Relaxed structures: Pnma LaLuO3(100) on F-43m CdS(110)

1 cell of LaLuO3(100) on 2 of CdS(110), with [001] along [001]; the film is strained by +1.5% and −0.1% in the plane and −0.5% along its normal. The learned potential PET-MAD placed the film on the substrate, for up to three pairs of terminations. DFT then relaxed up to 6 Å on each side of the interface, with the rest of the substrate held and the rest of the film rigid, and the same atoms of each slab alone.

The strained slab of Pnma LaLuO3(100) alone (14 La, 14 Lu and 42 O atoms), relaxed in r2SCAN+rVV10:
70
Lattice="0 5.862 0 -8.2902 0 0 0 0 33.6" pbc="T T F"
O -8.137 5.105 7.105
O -4.266 5.105 7.106
O -6.202 2.409 7.623
La -2.057 5.839 7.794
Lu -8.177 3.173 7.978
Lu -4.227 3.173 7.98
La -6.202 0.135 8.06
O -2.057 3.521 8.103
O -3.619 1.342 9.103
O -0.494 1.342 9.101
O -7.809 4.112 9.778
O -4.595 4.112 9.78
O -6.202 0.761 10.557
La -2.055 2.884 10.564
Lu -8.261 0.096 10.85
Lu -4.144 0.098 10.851
O -2.058 5.28 11.01
La -6.202 3.063 11.176
O -3.614 1.823 12.069
O -0.495 1.821 12.069
O -7.764 4.79 12.658
O -4.658 4.798 12.66
La -2.05 0.157 13.548
O -6.198 2.322 13.548
Lu -8.272 3.015 13.827
Lu -4.125 3.014 13.828
La -6.2 0.008 14.105
O -2.055 3.703 14.109
O -3.593 1.229 14.993
O -0.484 1.236 14.992
O -7.742 4.158 15.625
O -4.633 4.167 15.625
O -6.199 0.77 16.508
La -2.055 2.936 16.514
Lu -8.271 0.083 16.789
Lu -4.125 0.082 16.789
La -6.197 3.091 17.067
O -2.052 5.25 17.071
O -3.617 1.859 17.96
O -0.514 1.866 17.959
O -7.764 4.79 18.583
O -4.658 4.798 18.585
La -2.05 0.157 19.474
O -6.198 2.322 19.473
Lu -8.272 3.015 19.753
Lu -4.125 3.014 19.754
La -6.2 0.008 20.03
O -2.055 3.703 20.035
O -3.593 1.229 20.919
O -0.484 1.236 20.917
O -7.742 4.158 21.551
O -4.633 4.167 21.551
La -2.048 2.942 22.402
O -6.191 0.747 22.506
Lu -8.271 0.052 22.747
Lu -4.112 0.054 22.75
O -2.046 5.24 23.044
La -6.187 3.133 23.051
O -3.644 1.924 23.812
O -0.46 1.912 23.822
O -7.721 4.688 24.507
O -4.66 4.69 24.508
La -2.041 0.025 25.547
O -6.19 2.449 25.468
Lu -4.018 2.849 25.638
Lu -0.072 2.845 25.639
La -6.189 0.175 25.864
O -2.043 3.634 25.995
O -3.978 0.897 26.517
O -0.108 0.896 26.525
